Relaxed point defects in ZrGe (Pnma)

Each is one defect in a periodic cell, named by the atoms that it adds and removes. Nearby atoms may have rearranged, and its site needn't be the most stable one. Unless it was free, the lattice is the bulk crystal's, which may come from another functional.

One Zr vacancy (Ge24Zr23), relaxed in r2SCAN:
47
Lattice="7.1032 -3.9159 -5.4082 7.1032 -3.9159 5.4082 7.1032 -15.6638 0" pbc="T T T"
Zr 8.373 -6.85 -4.69
Ge 10.333 -12.733 -4.586
Ge 13.962 -16.728 -3.576
Ge 6.838 -4.823 -3.566
Zr 11.944 -14.689 -3.414
Zr 11.925 -10.764 -3.391
Zr 4.786 -2.928 -3.399
Zr 16.498 -20.571 -2.003
Zr 9.405 -12.729 -2.015
Zr 9.389 -8.815 -1.992
Ge 14.554 -18.601 -1.905
Ge 14.544 -14.701 -1.902
Ge 7.448 -10.785 -1.872
Ge 7.42 -6.839 -1.9
Ge 18.103 -18.603 -0.846
Ge 10.996 -14.688 -0.84
Ge 10.996 -10.792 -0.791
Ge 10.99 -6.854 -0.825
Ge 3.897 -2.915 -0.794
Zr 12.959 -16.644 -0.72
Zr 12.962 -12.73 -0.713
Zr 5.844 -8.819 -0.715
Zr 12.929 -8.807 -0.712
Zr 5.841 -4.887 -0.718
Zr 15.457 -18.597 0.696
Zr 15.464 -14.695 0.703
Zr 8.379 -10.776 0.712
Zr 8.359 -6.837 0.704
Ge 17.424 -20.541 0.82
Ge 10.221 -16.561 0.781
Ge 10.227 -12.817 0.777
Ge 10.319 -8.807 0.829
Ge 3.221 -4.9 0.828
Ge 13.875 -16.678 1.879
Ge 13.869 -12.73 1.877
Ge 6.779 -8.805 1.879
Ge 6.769 -4.856 1.886
Zr 11.94 -14.7 1.995
Zr 11.924 -10.773 1.993
Zr 4.812 -2.932 1.989
Zr 16.504 -20.562 3.395
Zr 9.405 -12.721 3.404
Zr 9.396 -8.804 3.418
Ge 7.446 -6.844 3.546
Ge 14.601 -18.603 3.69
Ge 10.994 -10.77 4.582
Zr 12.929 -16.647 4.692

One Ge vacancy (Ge23Zr24), relaxed in r2SCAN:
47
Lattice="7.1032 -3.9159 -5.4082 7.1032 -3.9159 5.4082 7.1032 -15.6638 0" pbc="T T T"
Zr 8.346 -6.849 -4.705
Ge 10.329 -12.73 -4.569
Zr 4.793 -2.942 -3.452
Ge 13.919 -16.74 -3.414
Zr 11.947 -14.702 -3.429
Zr 11.914 -10.761 -3.425
Ge 6.808 -4.809 -3.42
Zr 16.466 -20.552 -1.982
Zr 9.394 -12.741 -1.985
Zr 9.386 -8.814 -1.999
Ge 14.536 -14.687 -1.894
Ge 7.435 -10.78 -1.88
Ge 7.425 -6.856 -1.902
Ge 3.958 -2.933 -0.876
Ge 18.044 -18.602 -0.839
Ge 11.012 -14.705 -0.827
Ge 10.989 -10.771 -0.831
Ge 10.989 -6.84 -0.848
Zr 12.978 -16.637 -0.708
Zr 12.942 -12.723 -0.713
Zr 5.828 -8.828 -0.712
Zr 12.94 -8.812 -0.674
Zr 5.863 -4.909 -0.71
Zr 15.477 -18.594 0.73
Zr 8.372 -14.693 0.707
Zr 15.475 -14.695 0.697
Zr 8.351 -10.779 0.71
Zr 8.359 -6.836 0.69
Ge 17.418 -20.555 0.838
Ge 10.315 -16.658 0.825
Ge 10.309 -12.722 0.839
Ge 10.298 -8.814 0.823
Ge 3.215 -4.88 0.81
Ge 13.868 -16.639 1.894
Ge 13.866 -12.735 1.874
Ge 6.768 -8.804 1.877
Ge 6.769 -4.886 1.894
Zr 11.896 -14.686 1.991
Zr 11.928 -10.759 1.979
Zr 4.819 -2.932 1.983
Zr 16.487 -20.557 3.422
Zr 9.372 -12.723 3.437
Zr 9.383 -8.8 3.415
Ge 14.526 -18.594 3.548
Ge 7.433 -6.841 3.529
Ge 11.002 -10.759 4.562
Zr 12.938 -16.622 4.741
